Relaxed structures: SrY2Te4

In SrY2Te4, every Te atom was replaced by S or Se. Each began in the structure of SrY2Te4, and the atoms and the lattice relaxed within its symmetry.

SrY2Te4 (P2/m), relaxed in PBEsol (GPAW):
{"group": "P2/m", "cell": {"a": 7.434, "b": 4.382, "c": 7.967, "beta": 107.61}, "sites": [["Sr", "1a", 0, 0, 0], ["Te", "2m", 0.2449, 0, 0.7275], ["Te", "2n", 0.2654, 0.5, 0.2669], ["Y", "1f", 0, 0.5, 0.5], ["Y", "1g", 0.5, 0, 0.5]]}

SrY2Te4 (P2/m), relaxed in SCAN (VASP):
{"group": "P2/m", "cell": {"a": 7.568, "b": 4.458, "c": 8.052, "beta": 107.6}, "sites": [["Sr", "1a", 0, 0, 0], ["Te", "2m", 0.2428, 0, 0.7251], ["Te", "2n", 0.2643, 0.5, 0.2681], ["Y", "1f", 0, 0.5, 0.5], ["Y", "1g", 0.5, 0, 0.5]]}

SrY2Te4 (P2/m), relaxed in WC (SIESTA):
{"group": "P2/m", "cell": {"a": 7.42, "b": 4.378, "c": 7.943, "beta": 107.6}, "sites": [["Sr", "1a", 0, 0, 0], ["Te", "2m", 0.2461, 0, 0.7289], ["Te", "2n", 0.2663, 0.5, 0.2656], ["Y", "1f", 0, 0.5, 0.5], ["Y", "1g", 0.5, 0, 0.5]]}

SrY2S4 (P2/m), relaxed in HSE06 (VASP):
{"group": "P2/m", "cell": {"a": 6.778, "b": 4.026, "c": 7.27, "beta": 107.38}, "sites": [["S", "2m", 0.2327, 0, 0.7113], ["S", "2n", 0.2619, 0.5, 0.2769], ["Sr", "1a", 0, 0, 0], ["Y", "1f", 0, 0.5, 0.5], ["Y", "1g", 0.5, 0, 0.5]]}

SrY2S4 (P2/m), relaxed in PBEsol (GPAW):
{"group": "P2/m", "cell": {"a": 6.708, "b": 3.983, "c": 7.198, "beta": 107.52}, "sites": [["S", "2m", 0.2346, 0, 0.7139], ["S", "2n", 0.2624, 0.5, 0.2755], ["Sr", "1a", 0, 0, 0], ["Y", "1f", 0, 0.5, 0.5], ["Y", "1g", 0.5, 0, 0.5]]}

SrY2S4 (P2/m), relaxed in r2SCAN (VASP):
{"group": "P2/m", "cell": {"a": 6.799, "b": 4.036, "c": 7.269, "beta": 107.5}, "sites": [["S", "2m", 0.2335, 0, 0.7124], ["S", "2n", 0.2617, 0.5, 0.2762], ["Sr", "1a", 0, 0, 0], ["Y", "1f", 0, 0.5, 0.5], ["Y", "1g", 0.5, 0, 0.5]]}

SrY2S4 (P2/m), relaxed in WC (SIESTA):
{"group": "P2/m", "cell": {"a": 6.701, "b": 3.984, "c": 7.195, "beta": 107.57}, "sites": [["S", "2m", 0.2361, 0, 0.715], ["S", "2n", 0.263, 0.5, 0.2748], ["Sr", "1a", 0, 0, 0], ["Y", "1f", 0, 0.5, 0.5], ["Y", "1g", 0.5, 0, 0.5]]}

SrY2Se4 (P2/m), relaxed in PBEsol (GPAW):
{"group": "P2/m", "cell": {"a": 6.963, "b": 4.125, "c": 7.475, "beta": 107.56}, "sites": [["Se", "2m", 0.2394, 0, 0.7201], ["Se", "2n", 0.2637, 0.5, 0.2714], ["Sr", "1a", 0, 0, 0], ["Y", "1f", 0, 0.5, 0.5], ["Y", "1g", 0.5, 0, 0.5]]}

SrY2Se4 (P2/m), relaxed in r2SCAN (VASP):
{"group": "P2/m", "cell": {"a": 7.067, "b": 4.185, "c": 7.548, "beta": 107.54}, "sites": [["Se", "2m", 0.2376, 0, 0.7179], ["Se", "2n", 0.2627, 0.5, 0.2725], ["Sr", "1a", 0, 0, 0], ["Y", "1f", 0, 0.5, 0.5], ["Y", "1g", 0.5, 0, 0.5]]}

SrY2Se4 (P2/m), relaxed in SCAN (VASP):
{"group": "P2/m", "cell": {"a": 7.062, "b": 4.177, "c": 7.541, "beta": 107.56}, "sites": [["Se", "2m", 0.238, 0, 0.7182], ["Se", "2n", 0.2623, 0.5, 0.2726], ["Sr", "1a", 0, 0, 0], ["Y", "1f", 0, 0.5, 0.5], ["Y", "1g", 0.5, 0, 0.5]]}

SrY2Se4 (P2/m), relaxed in WC (SIESTA):
{"group": "P2/m", "cell": {"a": 6.958, "b": 4.131, "c": 7.454, "beta": 107.64}, "sites": [["Se", "2m", 0.2405, 0, 0.721], ["Se", "2n", 0.2644, 0.5, 0.2706], ["Sr", "1a", 0, 0, 0], ["Y", "1f", 0, 0.5, 0.5], ["Y", "1g", 0.5, 0, 0.5]]}
